Relaxed surfaces of NaWO3 (R-3c)

Miller indices refer to the conventional cell with roughly a = 5.5 Å, c = 13.4 Å. A slab's termination, or an adsorbate's site, needn't be the most stable one. Unless it was free, the lattice is the bulk crystal's, which may come from another functional.

A (01-12) slab (6 Na, 18 O and 6 W atoms), relaxed in r2SCAN with the first 10 atoms held:
30
Lattice="5.4578 0 0 0 5.4664 0 0 0 24.6111" pbc="T T F"
O 1.269 1.471 11.272
O 1.46 4.204 11.272
W 0 0.009 11.408
W 2.729 2.742 11.408
O 3.998 1.28 11.543
O 4.189 4.013 11.543
O 0.191 0.013 13.339
Na 2.729 0.013 13.339
Na 0 2.746 13.339
O 2.537 2.746 13.339
O 4.085 1.369 7.404
O 4.102 4.102 7.404
W 5.44 0.013 7.616
O 1.356 1.386 7.552
W 2.746 2.746 7.616
O 1.373 4.119 7.552
Na 2.701 0.033 9.478
O 2.879 2.732 9.464
Na 0.028 2.766 9.478
O 5.307 5.466 9.464
O 4.231 1.511 15.066
O 3.956 4.245 15.066
W 2.737 2.725 15.314
W 5.45 5.459 15.314
O 1.514 1.223 15.393
O 1.215 3.956 15.393
Na 5.373 2.634 17.033
Na 2.814 5.367 17.033
O 5.22 0.064 17.109
O 2.967 2.797 17.109

A (10-11) slab (12 Na, 36 O and 12 W atoms), relaxed in r2SCAN with the first 24 atoms held:
60
Lattice="5.4578 0 0 0 9.473 0 0 0 28.1923" pbc="T T F"
Na 0 3.169 11.867
O 2.92 3.169 11.867
O 0.191 7.906 11.867
Na 2.729 7.906 11.867
O 4.189 0.746 12.024
O 1.46 5.482 12.024
W 2.729 1.592 12.982
W 0 6.329 12.982
O 1.269 2.438 13.94
O 3.998 7.175 13.94
Na 0 0.015 14.096
O 2.537 0.015 14.096
Na 2.729 4.751 14.096
O 5.266 4.751 14.096
O 3.998 2.328 14.252
O 1.269 7.064 14.252
W 0 3.174 15.211
W 2.729 7.911 15.211
O 1.46 4.02 16.169
O 4.189 8.757 16.169
O 0.191 1.597 16.325
Na 2.729 1.597 16.325
Na 0 6.333 16.325
O 2.92 6.333 16.325
O 0.081 2.443 7.079
O 2.277 8.483 7.063
Na 0.222 9.321 7.177
O 4.482 7.164 7.922
W 2.972 7.826 8.54
W 5.323 3.137 8.667
O 3.811 4.019 9.229
O 1.136 8.765 9.437
O 2.388 6.375 9.54
O 1.191 3.955 9.745
O 3.799 8.966 9.746
O 5.347 1.694 9.812
Na 0.124 6.365 9.764
Na 2.726 1.576 9.883
W 2.693 4.748 10.739
W 0.052 0.014 10.779
O 4.186 5.594 11.63
O 1.489 0.793 11.747
O 1.489 8.71 16.445
O 4.186 3.908 16.563
W 0.052 0.015 17.414
W 2.693 4.755 17.453
Na 2.726 7.927 18.31
O 3.799 0.537 18.447
Na 0.124 3.138 18.428
O 1.191 5.548 18.448
O 5.347 7.809 18.38
O 2.388 3.128 18.652
O 1.136 0.738 18.756
O 3.811 5.484 18.963
W 5.323 6.366 19.525
W 2.972 1.677 19.652
O 4.482 2.338 20.27
Na 0.222 0.181 21.015
O 2.277 1.02 21.13
O 0.081 7.06 21.114
